Relaxed structures: Fm-3m Pt(100) on Fm-3m NdTe(100)

13 cells of Pt(100) on 5 of NdTe(100), with [05-1] along [01-3]; the film is strained by −0.1% and −0.1% in the plane and +0.3% along its normal. The learned potential PET-MAD placed the film on the substrate, for up to three pairs of terminations. DFT then relaxed up to 6 Å on each side of the interface, with the rest of the substrate held and the rest of the film rigid, and the same atoms of each slab alone.

The strained slab of Fm-3m Pt(100) alone (Pt78), relaxed in r2SCAN+rVV10:
78
Lattice="4.4823 8.9645 0 -8.9645 4.4823 0 0 0 23.04" pbc="T T F"
Pt -2.109 1.37 6.678
Pt 0.304 2.749 6.678
Pt -3.489 3.783 6.678
Pt -7.281 4.818 6.678
Pt -1.075 5.163 6.678
Pt -4.867 6.197 6.678
Pt 1.338 6.542 6.678
Pt -2.454 7.576 6.678
Pt 3.752 7.921 6.678
Pt -6.247 8.61 6.678
Pt -0.04 8.956 6.678
Pt -3.833 9.99 6.678
Pt -1.42 11.369 6.678
Pt -0.213 0.852 8.59
Pt -1.592 3.266 8.59
Pt -5.385 4.3 8.59
Pt 0.822 4.645 8.59
Pt -2.971 5.679 8.59
Pt -6.764 6.714 8.59
Pt -0.557 7.059 8.59
Pt -4.35 8.093 8.59
Pt 1.856 8.438 8.59
Pt -1.937 9.472 8.59
Pt -5.729 10.507 8.59
Pt 0.477 10.851 8.59
Pt -3.316 11.886 8.59
Pt -2.109 1.369 10.541
Pt 0.305 2.748 10.541
Pt -3.488 3.783 10.541
Pt -7.281 4.817 10.541
Pt -1.075 5.162 10.541
Pt -4.867 6.196 10.541
Pt 1.339 6.541 10.541
Pt -2.454 7.576 10.541
Pt 3.752 7.92 10.541
Pt -6.246 8.61 10.541
Pt -0.04 8.955 10.541
Pt -3.833 9.989 10.541
Pt -1.419 11.368 10.541
Pt -0.212 0.852 12.5
Pt -1.591 3.265 12.5
Pt -5.384 4.3 12.5
Pt 0.822 4.645 12.5
Pt -2.97 5.679 12.5
Pt -6.763 6.713 12.5
Pt -0.557 7.058 12.5
Pt -4.349 8.092 12.5
Pt 1.857 8.437 12.5
Pt -1.936 9.472 12.5
Pt -5.729 10.506 12.5
Pt 0.478 10.851 12.5
Pt -3.315 11.885 12.5
Pt -2.108 1.368 14.464
Pt 0.306 2.747 14.464
Pt -3.487 3.782 14.464
Pt -7.28 4.816 14.464
Pt -1.074 5.161 14.464
Pt -4.866 6.195 14.464
Pt 1.34 6.54 14.464
Pt -2.453 7.574 14.464
Pt 3.753 7.919 14.464
Pt -6.245 8.609 14.464
Pt -0.039 8.954 14.464
Pt -3.832 9.988 14.464
Pt -1.418 11.367 14.464
Pt -0.213 0.852 16.38
Pt -1.592 3.265 16.38
Pt -5.385 4.3 16.38
Pt 0.821 4.644 16.38
Pt -2.972 5.679 16.38
Pt -6.764 6.713 16.38
Pt -0.558 7.058 16.38
Pt -4.351 8.092 16.38
Pt 1.856 8.437 16.38
Pt -1.937 9.471 16.38
Pt -5.73 10.506 16.38
Pt 0.476 10.851 16.38
Pt -3.316 11.885 16.38
